Relaxed structures from a DFT study of H at the asymmetric 52.2° grain boundary (3 -4 0)/(2 -11 10) (Σ75) in bcc Mo

They can include metastable forms and reference structures, such as a clean host or a free molecule. Learned potentials proposed many of the starting structures, and made any amorphous part.

A form of the boundary (H8Mo294), relaxed in r2SCAN:
302
Lattice="9.4523 0 -0.0033 -3.1508 15.7539 0.0137 2.858 -0.9346 31.4365" pbc="T T T"
Mo 0.029 5.671 0.309
Mo 3.177 5.676 0.305
Mo 6.327 5.671 0.301
Mo 1.613 3.463 0.614
Mo 4.763 3.464 0.614
Mo 7.914 3.462 0.618
Mo 3.17 1.25 0.936
Mo 0.013 1.251 0.932
Mo 6.313 1.25 0.934
Mo -1.594 14.808 1.268
Mo 1.553 14.81 1.282
Mo 4.702 14.808 1.274
Mo -0.043 12.623 1.589
Mo 3.105 12.612 1.592
Mo 6.257 12.62 1.588
Mo -1.621 10.405 1.889
Mo 1.535 10.402 1.906
Mo 4.684 10.409 1.901
Mo 0.003 8.178 2.204
Mo 3.151 8.184 2.218
Mo 6.285 8.181 2.204
Mo 1.618 5.978 2.531
Mo 4.765 5.989 2.527
Mo 7.92 5.981 2.521
Mo 0.061 3.795 2.807
Mo 3.21 3.801 2.805
Mo 6.36 3.8 2.806
Mo 1.619 1.561 3.101
Mo 4.77 1.564 3.119
Mo 7.906 1.553 3.119
Mo -0.039 15.104 3.528
Mo 3.095 15.102 3.515
Mo 6.253 15.111 3.495
Mo -1.656 12.947 3.799
Mo 1.49 12.959 3.822
Mo 4.645 12.961 3.805
Mo 3.066 10.728 4.087
Mo 6.211 10.747 4.069
Mo -0.086 10.755 4.063
Mo 7.843 8.48 4.349
Mo 1.599 8.463 4.404
Mo 4.701 8.492 4.421
Mo 0.087 6.243 4.8
Mo 3.23 6.276 4.783
Mo 6.391 6.262 4.762
Mo 1.713 4.099 5.033
Mo 4.861 4.128 5.014
Mo 8.016 4.096 5.017
Mo 0.133 1.882 5.179
Mo 3.28 1.896 5.195
Mo 6.407 1.89 5.21
Mo -1.735 15.407 5.742
Mo 4.551 15.389 5.823
Mo 1.401 15.404 5.926
Mo 2.907 13.208 6.079
Mo 6.105 13.32 6.102
Mo 1.384 11.025 6.213
Mo 4.551 11.102 6.216
Mo 7.666 11.086 6.224
Mo -0.232 13.269 6.154
Mo -0.101 8.78 6.341
Mo 6.259 8.77 6.473
Mo 3.16 8.793 6.599
Mo 4.926 6.579 7.064
Mo 8.069 6.583 7.054
Mo 8.204 1.912 7.234
Mo 3.455 4.278 7.233
Mo 6.62 4.363 7.249
Mo 1.968 1.905 7.283
Mo 0.278 4.18 7.267
Mo 1.767 6.401 7.268
Mo 5.117 2.191 7.358
H 2.876 14.736 7.364
H 3.366 7.293 7.984
Mo 1.115 8.878 8.419
Mo 7.89 9.539 8.452
Mo 5.252 10.231 8.485
Mo 2.667 11.097 8.469
Mo -0.02 11.748 8.526
Mo 6.809 12.451 8.523
Mo 4.226 13.287 8.516
Mo 1.497 13.969 8.616
Mo -1.128 14.751 8.625
Mo 5.714 15.465 8.763
H 5.454 7.074 8.908
Mo 6.187 0.398 9.024
H 8.093 6.461 8.96
Mo 3.472 1.099 9.253
Mo 0.721 1.996 9.431
Mo 7.586 2.787 9.469
Mo 4.961 3.451 9.58
Mo 2.309 4.172 9.573
Mo 9.176 4.987 9.68
Mo 6.519 5.658 9.75
Mo 3.92 6.347 9.802
Mo 1.419 7.055 10.161
Mo 8.295 7.841 10.277
Mo 5.651 8.542 10.326
Mo 3.083 9.311 10.463
Mo 0.467 10.096 10.621
Mo 7.287 10.803 10.667
Mo 4.664 11.544 10.702
Mo 2.034 12.299 10.779
Mo -0.618 13.016 10.834
Mo 6.213 13.75 10.895
Mo 3.577 14.471 11.005
Mo 0.912 15.166 11.137
Mo 1.408 0.151 11.271
Mo 8.216 0.886 11.381
Mo 5.587 1.617 11.492
Mo 2.939 2.352 11.627
Mo 9.757 3.116 11.742
Mo 7.13 3.848 11.821
Mo 4.492 4.585 11.9
Mo 1.896 5.296 12.039
Mo 8.728 6.038 12.174
Mo 6.117 6.764 12.247
Mo 3.516 7.51 12.368
Mo 0.911 8.261 12.53
Mo 7.742 9.007 12.622
Mo 5.147 9.735 12.708
Mo 2.545 10.482 12.811
Mo -0.098 11.237 12.914
Mo 6.721 11.973 12.994
Mo 4.101 12.695 13.076
Mo 1.464 13.424 13.176
Mo -1.179 14.16 13.273
Mo 5.633 14.882 13.377
Mo 6.144 -0.147 13.485
Mo 3.512 0.587 13.597
Mo 10.318 1.315 13.708
Mo 7.681 2.048 13.813
Mo 5.057 2.785 13.921
Mo 2.433 3.52 14.026
Mo 9.252 4.256 14.133
Mo 6.625 4.992 14.235
Mo 4.022 5.731 14.339
Mo 1.411 6.467 14.465
Mo 8.238 7.205 14.573
Mo 5.625 7.949 14.677
Mo 3.026 8.691 14.79
Mo 0.405 9.434 14.902
Mo 7.228 10.174 15.009
Mo 4.611 10.912 15.108
Mo 1.991 11.647 15.208
Mo -0.641 12.381 15.309
Mo 6.179 13.113 15.407
Mo 3.545 13.843 15.51
Mo 0.911 14.571 15.614
Mo 10.876 -0.455 15.716
Mo 8.237 0.273 15.824
Mo 5.603 1.001 15.929
Mo 2.97 1.731 16.031
Mo 9.789 2.463 16.129
Mo 7.158 3.197 16.23
Mo 4.538 3.932 16.33
Mo 1.921 4.671 16.429
Mo 8.743 5.41 16.536
Mo 6.123 6.153 16.648
Mo 3.524 6.895 16.761
Mo 0.91 7.639 16.865
Mo 7.737 8.377 16.973
Mo 5.127 9.114 17.099
Mo 2.523 9.852 17.203
Mo -0.104 10.588 17.305
Mo 6.716 11.325 17.412
Mo 4.091 12.06 17.517
Mo 1.467 12.796 17.625
Mo -1.17 13.53 17.73
Mo 5.637 14.257 17.841
Mo 3.004 14.991 17.953
Mo 3.515 -0.037 18.061
Mo 10.328 0.684 18.165
Mo 7.684 1.421 18.263
Mo 5.048 2.15 18.362
Mo 2.428 2.872 18.444
Mo 9.247 3.608 18.524
Mo 6.604 4.362 18.627
Mo 4.001 5.11 18.731
Mo 1.406 5.838 18.816
Mo 8.238 6.584 18.908
Mo 5.632 7.334 19.07
Mo 3.031 8.08 19.192
Mo 0.42 8.806 19.264
Mo 7.252 9.548 19.399
Mo 4.657 10.259 19.538
Mo 2.019 10.996 19.617
Mo -0.609 11.728 19.696
Mo 6.209 12.492 19.811
Mo 3.562 13.228 19.946
Mo 0.933 13.958 20.058
Mo 7.74 14.693 20.167
Mo 8.236 -0.322 20.301
Mo 5.571 0.373 20.433
Mo 2.936 1.094 20.543
Mo 9.767 1.828 20.604
Mo 7.115 2.545 20.659
Mo 4.485 3.3 20.737
Mo 1.861 4.041 20.771
Mo 8.681 4.748 20.818
Mo 6.065 5.533 20.975
Mo 3.497 6.303 21.113
Mo 0.853 7.003 21.161
Mo 7.729 7.79 21.277
Mo 5.228 8.497 21.636
Mo 2.629 9.187 21.688
Mo -0.028 9.857 21.758
Mo 6.839 10.672 21.865
Mo 4.188 11.394 21.858
Mo 1.563 12.058 21.969
Mo 8.427 12.849 22.007
Mo 5.677 13.745 22.185
Mo 2.961 14.447 22.414
H 3.694 7.771 22.53
H 1.055 8.384 22.479
Mo 3.434 -0.621 22.675
Mo 10.276 0.093 22.814
Mo 7.652 0.875 22.822
Mo 4.922 1.557 22.922
Mo 2.339 2.394 22.916
Mo 9.169 3.096 22.912
Mo 6.482 3.747 22.97
Mo 3.897 4.613 22.953
Mo 1.259 5.305 22.986
Mo 8.033 5.966 23.019
H 5.783 7.551 23.454
H 6.272 0.108 24.074
Mo 4.031 12.653 24.081
Mo 7.381 8.444 24.171
Mo 2.528 10.481 24.189
Mo 5.693 10.566 24.205
Mo 8.87 10.664 24.171
Mo 0.944 12.932 24.204
Mo 7.181 12.939 24.155
Mo 1.079 8.261 24.385
Mo 4.223 8.265 24.374
Mo 5.989 6.051 24.839
Mo 2.889 6.074 24.965
Mo 9.25 6.064 25.097
Mo 4.597 3.742 25.223
Mo 1.483 3.758 25.214
Mo 7.765 3.819 25.226
Mo 3.044 1.524 25.336
Mo 9.381 1.575 25.285
Mo 6.241 1.636 25.36
Mo 7.747 -0.56 25.512
Mo 4.597 -0.545 25.615
Mo 10.884 -0.562 25.696
Mo 5.868 12.948 26.243
Mo 2.742 12.955 26.228
Mo 9.015 12.962 26.259
Mo 1.133 10.748 26.421
Mo 4.287 10.716 26.425
Mo 7.436 10.746 26.405
Mo 9.061 8.601 26.639
Mo 2.758 8.582 26.676
Mo 5.919 8.568 26.656
Mo 4.447 6.352 27.017
Mo 7.549 6.381 27.035
Mo 1.306 6.364 27.089
Mo 2.937 4.097 27.369
Mo 6.082 4.116 27.351
Mo 9.234 4.089 27.375
Mo 4.504 1.883 27.633
Mo 7.659 1.885 27.617
Mo 10.804 1.897 27.64
Mo 2.895 -0.267 27.943
Mo 6.053 -0.257 27.924
Mo 9.188 -0.259 27.91
Mo 1.243 13.291 28.32
Mo 4.379 13.28 28.32
Mo 7.53 13.283 28.337
Mo 2.788 11.044 28.632
Mo 5.939 11.043 28.633
Mo 9.087 11.049 28.631
Mo 1.228 8.864 28.917
Mo 4.383 8.856 28.911
Mo 7.53 8.866 28.907
Mo 2.863 6.663 29.234
Mo 5.997 6.661 29.22
Mo 9.146 6.666 29.234
Mo 4.464 4.435 29.537
Mo 7.613 4.442 29.533
Mo 10.769 4.439 29.549
Mo 6.044 2.232 29.846
Mo 9.192 2.221 29.849
Mo 2.891 2.225 29.851
Mo 4.446 0.037 30.165
Mo 7.595 0.034 30.157
Mo 10.743 0.036 30.17
Mo 2.836 13.594 30.504
Mo 5.978 13.594 30.502
Mo 9.136 13.593 30.506
Mo 1.235 11.383 30.82
Mo 4.386 11.381 30.824
Mo 7.535 11.381 30.824
Mo 2.822 9.174 31.137
Mo 5.971 9.168 31.133
Mo 9.119 9.173 31.129
Mo 1.283 6.942 31.436
Mo 4.433 6.942 31.437
Mo 7.573 6.968 31.437

A form of the boundary (H8Mo294), relaxed in r2SCAN:
302
Lattice="9.4523 0 -0.0029 -3.1508 15.7539 0.0158 2.8143 -1.0349 31.4261" pbc="T T T"
Mo 0.03 5.67 0.311
Mo 3.179 5.674 0.304
Mo 6.328 5.669 0.304
Mo 1.613 3.463 0.615
Mo 4.763 3.462 0.616
Mo 7.914 3.46 0.62
Mo 0.013 1.251 0.934
Mo 3.17 1.25 0.936
Mo 6.312 1.251 0.936
Mo -1.594 14.81 1.268
Mo 1.553 14.811 1.282
Mo 4.702 14.809 1.274
Mo -0.044 12.625 1.587
Mo 3.104 12.614 1.594
Mo 6.257 12.622 1.585
Mo -1.621 10.405 1.886
Mo 1.536 10.403 1.904
Mo 4.683 10.411 1.898
Mo 0.004 8.18 2.199
Mo 3.15 8.18 2.216
Mo 6.287 8.179 2.203
Mo 1.617 5.976 2.534
Mo 4.764 5.987 2.526
Mo 7.92 5.979 2.523
Mo 0.059 3.794 2.809
Mo 3.21 3.802 2.805
Mo 6.362 3.801 2.81
Mo 1.619 1.563 3.101
Mo 4.769 1.563 3.122
Mo 7.905 1.555 3.122
Mo -0.04 15.106 3.527
Mo 3.095 15.105 3.518
Mo 6.253 15.111 3.498
Mo -1.656 12.95 3.796
Mo 1.488 12.962 3.822
Mo 4.643 12.96 3.806
Mo 3.065 10.726 4.087
Mo -0.088 10.757 4.055
Mo 6.209 10.751 4.066
Mo 7.845 8.476 4.34
Mo 1.602 8.461 4.401
Mo 4.698 8.493 4.41
Mo 0.09 6.246 4.794
Mo 3.235 6.275 4.79
Mo 6.392 6.259 4.776
Mo 1.71 4.102 5.036
Mo 4.862 4.125 5.012
Mo 8.016 4.106 5.029
Mo 0.133 1.884 5.178
Mo 3.281 1.899 5.196
Mo 6.408 1.895 5.217
Mo -1.736 15.411 5.74
Mo 4.546 15.385 5.826
Mo 1.401 15.403 5.945
Mo 2.906 13.203 6.08
Mo -0.235 13.264 6.143
Mo 6.108 13.323 6.109
Mo 1.382 11.021 6.21
Mo 4.553 11.107 6.217
Mo 7.67 11.08 6.214
Mo -0.103 8.787 6.317
Mo 6.249 8.772 6.437
Mo 3.161 8.781 6.599
Mo 4.923 6.581 7.037
Mo 8.21 1.906 7.233
Mo 3.463 4.296 7.235
Mo 8.091 6.575 7.167
Mo 1.974 1.909 7.284
Mo 0.28 4.18 7.269
Mo 6.641 4.387 7.283
Mo 1.797 6.387 7.251
Mo 5.118 2.202 7.36
H 2.832 14.741 7.356
Mo 1.078 8.87 8.404
Mo 7.836 9.488 8.449
Mo 5.219 10.181 8.475
Mo 2.65 11.067 8.467
Mo -0.048 11.709 8.515
Mo 6.785 12.408 8.518
Mo 4.207 13.248 8.519
H 7.3 7.575 8.604
Mo 1.477 13.929 8.609
Mo -1.153 14.711 8.613
H 2.599 7.539 8.653
Mo 5.691 15.427 8.761
H 5.342 7.062 8.907
Mo 6.167 0.365 9.004
Mo 3.463 1.052 9.242
Mo 0.709 1.945 9.422
Mo 7.569 2.747 9.468
Mo 4.947 3.415 9.585
Mo 2.29 4.12 9.57
Mo 9.141 4.948 9.679
Mo 6.536 5.632 9.744
Mo 3.912 6.28 9.828
Mo 1.384 6.999 10.143
Mo 8.27 7.756 10.26
Mo 5.617 8.51 10.346
Mo 3.056 9.267 10.462
Mo 0.435 10.048 10.613
Mo 7.263 10.757 10.663
Mo 4.639 11.503 10.695
Mo 2.008 12.253 10.775
Mo -0.64 12.972 10.825
Mo 6.192 13.707 10.892
Mo 3.556 14.429 10.999
Mo 0.893 15.122 11.127
Mo 1.391 0.105 11.265
Mo 8.195 0.841 11.375
Mo 5.568 1.572 11.487
Mo 2.921 2.305 11.621
Mo 9.738 3.067 11.738
Mo 7.11 3.804 11.819
Mo 4.476 4.54 11.898
Mo 1.87 5.245 12.038
Mo 8.707 5.986 12.164
Mo 6.099 6.718 12.251
Mo 3.49 7.46 12.369
Mo 0.885 8.206 12.517
Mo 7.722 8.955 12.617
Mo 5.122 9.687 12.702
Mo 2.52 10.435 12.801
Mo -0.121 11.188 12.908
Mo 6.698 11.926 12.988
Mo 4.078 12.649 13.07
Mo 1.442 13.377 13.169
Mo -1.2 14.115 13.267
Mo 5.613 14.836 13.371
Mo 6.124 -0.194 13.478
Mo 3.492 0.539 13.591
Mo 10.298 1.268 13.703
Mo 7.661 2 13.809
Mo 5.038 2.737 13.918
Mo 2.413 3.472 14.022
Mo 9.232 4.208 14.131
Mo 6.605 4.944 14.234
Mo 4 5.681 14.336
Mo 1.389 6.418 14.46
Mo 8.218 7.156 14.569
Mo 5.604 7.901 14.673
Mo 3.003 8.643 14.781
Mo 0.383 9.387 14.896
Mo 7.205 10.126 15
Mo 4.588 10.865 15.1
Mo 1.968 11.599 15.2
Mo -0.663 12.333 15.301
Mo 6.157 13.066 15.4
Mo 3.524 13.796 15.504
Mo 0.89 14.523 15.608
Mo 10.855 -0.503 15.711
Mo 8.216 0.225 15.819
Mo 5.583 0.953 15.924
Mo 2.949 1.683 16.028
Mo 9.769 2.415 16.127
Mo 7.138 3.149 16.228
Mo 4.518 3.884 16.328
Mo 1.901 4.623 16.428
Mo 8.723 5.362 16.532
Mo 6.103 6.105 16.647
Mo 3.503 6.848 16.755
Mo 0.888 7.592 16.859
Mo 7.718 8.331 16.968
Mo 5.106 9.067 17.092
Mo 2.501 9.805 17.194
Mo -0.126 10.541 17.297
Mo 6.693 11.276 17.406
Mo 4.069 12.012 17.51
Mo 1.445 12.748 17.619
Mo -1.192 13.481 17.725
Mo 5.614 14.209 17.837
Mo 2.983 14.942 17.95
Mo 3.493 -0.087 18.057
Mo 10.306 0.634 18.161
Mo 7.664 1.372 18.259
Mo 5.028 2.099 18.358
Mo 2.408 2.822 18.44
Mo 9.227 3.561 18.52
Mo 6.586 4.313 18.627
Mo 3.984 5.061 18.726
Mo 1.384 5.793 18.81
Mo 8.221 6.543 18.911
Mo 5.616 7.288 19.059
Mo 3.008 8.03 19.177
Mo 0.399 8.762 19.263
Mo 7.236 9.503 19.39
Mo 4.63 10.209 19.529
Mo 1.996 10.944 19.609
Mo -0.632 11.682 19.69
Mo 6.185 12.443 19.807
Mo 3.538 13.177 19.941
Mo 0.911 13.908 20.053
Mo 7.715 14.643 20.163
Mo 8.213 -0.373 20.301
Mo 5.55 0.319 20.429
Mo 2.914 1.042 20.536
Mo 9.747 1.777 20.602
Mo 7.099 2.496 20.653
Mo 4.467 3.245 20.733
Mo 1.844 3.991 20.765
Mo 8.671 4.701 20.815
Mo 6.051 5.482 20.966
Mo 3.49 6.239 21.082
Mo 0.837 6.993 21.168
Mo 7.722 7.75 21.284
Mo 5.194 8.469 21.599
Mo 2.571 9.117 21.684
Mo -0.034 9.8 21.749
Mo 4.16 11.333 21.843
Mo 6.816 10.629 21.858
Mo 1.537 12.001 21.96
Mo 8.397 12.804 22.006
Mo 5.643 13.696 22.186
Mo 2.939 14.384 22.423
H 3.764 7.686 22.521
Mo 3.416 -0.679 22.667
Mo 10.259 0.038 22.815
Mo 7.629 0.819 22.819
H 1.806 7.173 22.824
H 6.507 7.21 22.775
Mo 4.899 1.5 22.909
Mo 2.321 2.341 22.91
Mo 9.154 3.04 22.912
Mo 6.457 3.681 22.96
Mo 3.887 4.567 22.953
Mo 1.27 5.261 22.979
Mo 8.028 5.879 23.024
H 6.274 0.008 24.072
Mo 2.466 10.362 24.145
Mo 3.989 12.547 24.068
Mo 7.132 12.839 24.144
Mo 7.309 8.362 24.177
Mo 5.643 10.453 24.193
Mo 8.827 10.569 24.159
Mo 0.896 12.843 24.194
Mo 1.016 8.174 24.261
Mo 4.183 8.168 24.391
Mo 5.946 5.968 24.829
Mo 2.858 5.976 24.991
Mo 9.209 5.961 25.111
Mo 4.554 3.642 25.21
Mo 1.437 3.668 25.214
Mo 7.724 3.728 25.218
Mo 2.998 1.425 25.319
Mo 6.2 1.546 25.347
Mo 9.342 1.484 25.285
Mo 7.706 -0.654 25.483
Mo 4.561 -0.637 25.602
Mo 10.842 -0.662 25.688
Mo 5.825 12.85 26.232
Mo 2.698 12.854 26.211
Mo 8.973 12.865 26.25
Mo 1.09 10.643 26.398
Mo 4.244 10.624 26.416
Mo 7.396 10.647 26.392
Mo 5.871 8.474 26.638
Mo 9.016 8.503 26.634
Mo 2.715 8.49 26.652
Mo 4.409 6.256 27.018
Mo 7.504 6.288 27.027
Mo 1.262 6.273 27.088
Mo 6.041 4.023 27.341
Mo 2.897 3.998 27.362
Mo 9.194 3.992 27.373
Mo 4.463 1.788 27.622
Mo 7.618 1.787 27.606
Mo 10.762 1.799 27.632
Mo 2.853 -0.362 27.93
Mo 6.012 -0.357 27.91
Mo 9.146 -0.357 27.901
Mo 1.201 13.194 28.305
Mo 4.337 13.186 28.306
Mo 7.487 13.185 28.327
Mo 2.744 10.948 28.618
Mo 5.896 10.946 28.623
Mo 9.047 10.955 28.618
Mo 1.186 8.769 28.905
Mo 4.342 8.761 28.902
Mo 7.49 8.772 28.894
Mo 2.819 6.57 29.225
Mo 5.956 6.569 29.212
Mo 9.103 6.568 29.228
Mo 4.423 4.338 29.53
Mo 7.57 4.345 29.524
Mo 10.727 4.343 29.542
Mo 2.849 2.126 29.843
Mo 6.002 2.134 29.834
Mo 9.15 2.124 29.841
Mo 7.554 -0.062 30.146
Mo 4.404 -0.06 30.153
Mo 10.7 -0.061 30.16
Mo 2.794 13.498 30.492
Mo 5.936 13.498 30.492
Mo 9.094 13.498 30.493
Mo 1.193 11.289 30.808
Mo 4.343 11.287 30.812
Mo 7.494 11.286 30.813
Mo 2.778 9.08 31.124
Mo 5.928 9.075 31.124
Mo 9.076 9.079 31.117
Mo 1.239 6.842 31.426
Mo 4.389 6.841 31.429
Mo 7.531 6.873 31.425

A form of the boundary (H8Mo294), relaxed in r2SCAN:
302
Lattice="9.4523 0 -0.0057 -3.1508 15.7539 0.0115 2.8181 -1.0196 31.4273" pbc="T T T"
Mo 1.575 7.876 0.003
Mo 4.707 7.897 -0.001
Mo 0.029 5.67 0.311
Mo 3.179 5.675 0.305
Mo 6.328 5.67 0.303
Mo 1.614 3.462 0.613
Mo 4.764 3.462 0.615
Mo 7.914 3.461 0.62
Mo 0.012 1.25 0.934
Mo 3.17 1.25 0.936
Mo 6.313 1.25 0.936
Mo -1.594 14.809 1.268
Mo 1.552 14.81 1.281
Mo 4.702 14.809 1.274
Mo -0.044 12.624 1.587
Mo 3.104 12.613 1.592
Mo 6.256 12.621 1.586
Mo -1.622 10.405 1.887
Mo 1.535 10.403 1.904
Mo 4.683 10.41 1.899
Mo 0.003 8.179 2.204
Mo 3.151 8.181 2.216
Mo 6.288 8.18 2.202
Mo 1.619 5.977 2.532
Mo 4.767 5.987 2.526
Mo 7.92 5.98 2.525
Mo 0.061 3.794 2.81
Mo 3.212 3.802 2.805
Mo 6.363 3.8 2.809
Mo 1.619 1.562 3.1
Mo 4.77 1.563 3.122
Mo 7.905 1.555 3.121
Mo -0.04 15.105 3.526
Mo 3.094 15.104 3.516
Mo 6.253 15.11 3.497
Mo -1.656 12.949 3.798
Mo 1.488 12.961 3.822
Mo 4.642 12.96 3.804
Mo 3.065 10.725 4.085
Mo -0.087 10.756 4.057
Mo 6.211 10.751 4.068
Mo 7.841 8.479 4.343
Mo 1.598 8.463 4.403
Mo 4.701 8.495 4.414
Mo 0.082 6.248 4.794
Mo 3.235 6.278 4.786
Mo 6.39 6.259 4.773
Mo 1.712 4.098 5.031
Mo 4.863 4.125 5.013
Mo 8.018 4.102 5.031
Mo 0.134 1.883 5.179
Mo 3.28 1.897 5.196
Mo 6.408 1.892 5.216
Mo -1.736 15.409 5.74
Mo 4.549 15.385 5.82
Mo 1.399 15.405 5.943
Mo 2.905 13.206 6.078
Mo -0.236 13.265 6.144
Mo 6.105 13.323 6.108
Mo 1.381 11.024 6.212
Mo 4.553 11.111 6.217
Mo 7.661 11.082 6.221
Mo -0.112 8.792 6.325
Mo 6.257 8.764 6.458
Mo 3.171 8.794 6.6
Mo 4.94 6.573 7.051
Mo 8.065 6.603 7.138
Mo 8.208 1.902 7.235
Mo 3.466 4.293 7.234
Mo 1.853 6.436 7.185
Mo 1.97 1.907 7.281
Mo 0.279 4.16 7.263
Mo 6.636 4.388 7.278
Mo 5.114 2.199 7.362
H 2.838 14.729 7.367
H 0.19 5.926 8.121
Mo 1.077 8.877 8.412
Mo 7.856 9.491 8.455
Mo 5.23 10.194 8.475
Mo 2.647 11.068 8.467
Mo -0.05 11.714 8.522
Mo 6.784 12.417 8.523
Mo 4.205 13.256 8.519
Mo 1.472 13.929 8.611
Mo -1.152 14.716 8.614
H 2.594 7.542 8.651
Mo 5.689 15.432 8.763
H 5.401 7.046 8.906
Mo 6.166 0.368 9.011
Mo 3.463 1.056 9.244
Mo 0.708 1.948 9.426
Mo 7.564 2.741 9.472
Mo 4.946 3.416 9.586
Mo 2.3 4.116 9.578
Mo 9.117 4.926 9.723
Mo 6.534 5.638 9.738
Mo 3.909 6.287 9.812
Mo 1.381 7.009 10.155
Mo 8.245 7.759 10.24
Mo 5.629 8.495 10.313
Mo 3.066 9.272 10.461
Mo 0.436 10.05 10.615
Mo 7.262 10.755 10.664
Mo 4.638 11.501 10.695
Mo 2.007 12.255 10.776
Mo -0.642 12.974 10.829
Mo 6.191 13.707 10.894
Mo 3.555 14.429 11.001
Mo 0.891 15.124 11.129
Mo 1.39 0.106 11.266
Mo 8.194 0.84 11.379
Mo 5.565 1.573 11.491
Mo 2.919 2.308 11.623
Mo 9.736 3.066 11.747
Mo 7.107 3.804 11.828
Mo 4.476 4.543 11.9
Mo 1.87 5.247 12.039
Mo 8.699 5.997 12.167
Mo 6.09 6.72 12.246
Mo 3.489 7.464 12.365
Mo 0.88 8.209 12.513
Mo 7.718 8.954 12.61
Mo 5.123 9.688 12.702
Mo 2.519 10.437 12.801
Mo -0.122 11.189 12.908
Mo 6.696 11.926 12.987
Mo 4.077 12.65 13.07
Mo 1.44 13.379 13.17
Mo -1.201 14.115 13.269
Mo 5.612 14.837 13.373
Mo 6.121 -0.192 13.48
Mo 3.489 0.541 13.594
Mo 10.298 1.27 13.705
Mo 7.658 2.002 13.813
Mo 5.033 2.739 13.921
Mo 2.412 3.476 14.025
Mo 9.23 4.212 14.135
Mo 6.602 4.948 14.236
Mo 3.997 5.684 14.338
Mo 1.386 6.422 14.461
Mo 8.214 7.16 14.569
Mo 5.601 7.903 14.673
Mo 3 8.645 14.78
Mo 0.379 9.388 14.895
Mo 7.203 10.127 15
Mo 4.585 10.866 15.1
Mo 1.966 11.601 15.201
Mo -0.666 12.335 15.301
Mo 6.154 13.067 15.4
Mo 3.521 13.797 15.504
Mo 0.887 14.526 15.609
Mo 10.852 -0.5 15.709
Mo 8.213 0.227 15.821
Mo 5.58 0.956 15.926
Mo 2.946 1.686 16.03
Mo 9.767 2.418 16.129
Mo 7.134 3.152 16.229
Mo 4.515 3.888 16.33
Mo 1.897 4.627 16.43
Mo 8.721 5.365 16.534
Mo 6.101 6.108 16.65
Mo 3.499 6.85 16.757
Mo 0.886 7.593 16.86
Mo 7.715 8.332 16.969
Mo 5.103 9.069 17.091
Mo 2.498 9.805 17.193
Mo -0.129 10.541 17.294
Mo 6.689 11.278 17.405
Mo 4.068 12.014 17.509
Mo 1.442 12.751 17.616
Mo -1.197 13.483 17.725
Mo 5.612 14.212 17.836
Mo 2.979 14.945 17.949
Mo 3.489 -0.084 18.057
Mo 10.302 0.638 18.16
Mo 7.66 1.375 18.26
Mo 5.023 2.103 18.36
Mo 2.404 2.827 18.442
Mo 9.223 3.564 18.522
Mo 6.581 4.317 18.628
Mo 3.978 5.066 18.728
Mo 1.382 5.799 18.819
Mo 8.22 6.545 18.917
Mo 5.612 7.289 19.065
Mo 3.011 8.033 19.184
Mo 0.402 8.756 19.263
Mo 7.23 9.506 19.39
Mo 4.625 10.21 19.53
Mo 1.994 10.95 19.602
Mo -0.635 11.687 19.683
Mo 6.182 12.445 19.807
Mo 3.535 13.181 19.939
Mo 0.907 13.913 20.051
Mo 7.711 14.647 20.163
Mo 8.209 -0.37 20.3
Mo 5.546 0.324 20.429
Mo 2.909 1.046 20.536
Mo 9.743 1.78 20.601
Mo 7.093 2.498 20.654
Mo 4.462 3.253 20.734
Mo 1.838 3.998 20.766
Mo 8.665 4.704 20.814
Mo 6.035 5.481 20.968
Mo 3.472 6.259 21.116
Mo 0.855 6.995 21.19
Mo 7.72 7.744 21.274
Mo 5.191 8.467 21.618
Mo 2.566 9.116 21.691
Mo -0.017 9.827 21.707
Mo 4.154 11.337 21.844
Mo 6.801 10.638 21.851
Mo 1.537 12.012 21.957
Mo 8.392 12.806 22.003
Mo 5.637 13.698 22.186
Mo 2.935 14.386 22.419
H 3.7 7.708 22.524
Mo 3.412 -0.679 22.666
Mo 10.252 0.037 22.816
Mo 7.629 0.824 22.819
H 6.507 7.211 22.779
Mo 4.895 1.498 22.91
Mo 2.317 2.336 22.907
Mo 9.15 3.039 22.908
Mo 6.454 3.685 22.963
Mo 3.87 4.56 22.954
Mo 1.244 5.263 22.974
Mo 8.024 5.877 23.017
H 8.911 8.827 23.309
H 6.263 0.024 24.063
Mo 3.987 12.554 24.068
Mo 7.131 12.847 24.149
Mo 7.247 8.317 24.244
Mo 2.464 10.365 24.152
Mo 5.634 10.461 24.196
Mo 8.821 10.593 24.166
Mo 0.893 12.851 24.195
Mo 1.035 8.151 24.291
Mo 4.161 8.18 24.378
Mo 5.929 5.959 24.83
Mo 2.844 5.99 24.971
Mo 9.212 5.961 25.104
Mo 4.547 3.643 25.212
Mo 1.439 3.672 25.209
Mo 7.72 3.729 25.218
Mo 2.996 1.43 25.322
Mo 9.337 1.488 25.286
Mo 6.195 1.548 25.352
Mo 7.701 -0.652 25.487
Mo 4.551 -0.632 25.609
Mo 10.836 -0.656 25.689
Mo 2.692 12.862 26.213
Mo 5.82 12.857 26.234
Mo 8.967 12.871 26.251
Mo 4.238 10.628 26.417
Mo 1.083 10.651 26.399
Mo 7.389 10.655 26.398
Mo 5.866 8.476 26.643
Mo 9.019 8.506 26.636
Mo 2.711 8.494 26.657
Mo 4.4 6.258 27.015
Mo 7.502 6.291 27.027
Mo 1.259 6.274 27.086
Mo 6.035 4.028 27.344
Mo 2.889 4.002 27.362
Mo 9.187 3.997 27.372
Mo 4.458 1.793 27.626
Mo 7.612 1.792 27.608
Mo 10.757 1.805 27.632
Mo 2.848 -0.357 27.933
Mo 6.007 -0.351 27.913
Mo 9.141 -0.351 27.903
Mo 1.195 13.198 28.309
Mo 4.331 13.191 28.308
Mo 7.481 13.192 28.33
Mo 2.738 10.954 28.621
Mo 5.889 10.952 28.625
Mo 9.04 10.959 28.619
Mo 1.18 8.774 28.905
Mo 4.333 8.766 28.904
Mo 7.482 8.777 28.898
Mo 2.813 6.574 29.227
Mo 5.95 6.573 29.214
Mo 9.097 6.574 29.226
Mo 4.417 4.344 29.531
Mo 10.722 4.348 29.542
Mo 7.565 4.35 29.526
Mo 2.844 2.132 29.844
Mo 5.997 2.14 29.837
Mo 9.144 2.129 29.843
Mo 7.548 -0.057 30.148
Mo 4.399 -0.056 30.156
Mo 10.695 -0.055 30.162
Mo 2.788 13.503 30.494
Mo 5.93 13.503 30.493
Mo 9.088 13.503 30.495
Mo 1.186 11.292 30.81
Mo 4.336 11.291 30.815
Mo 7.487 11.291 30.816
Mo 2.773 9.083 31.127
Mo 5.922 9.079 31.125
Mo 9.071 9.084 31.119
Mo 1.243 6.857 31.427
